Relaxed surfaces of NTi4C2Pt2 (P-3m1)

Miller indices refer to the conventional cell with roughly a = 3.0 Å, c = 13.8 Å. A slab's termination, or an adsorbate's site, needn't be the most stable one. Unless it was free, the lattice is the bulk crystal's, which may come from another functional.

A (0001) slab (2 C, 1 N, 2 Pt and 4 Ti atoms), relaxed in PBEsol:
9
Lattice="2.9617 0 0 -1.4808 2.5649 0 0 0 26.163" pbc="T T F"
Pt 1.481 0.855 7.4
Ti 0 0 9.417
C 0 1.71 10.574
Ti 1.481 0.855 11.841
N 0 0 13.082
Ti 0 1.71 14.323
C 1.481 0.855 15.589
Ti 0 0 16.746
Pt 0 1.71 18.763
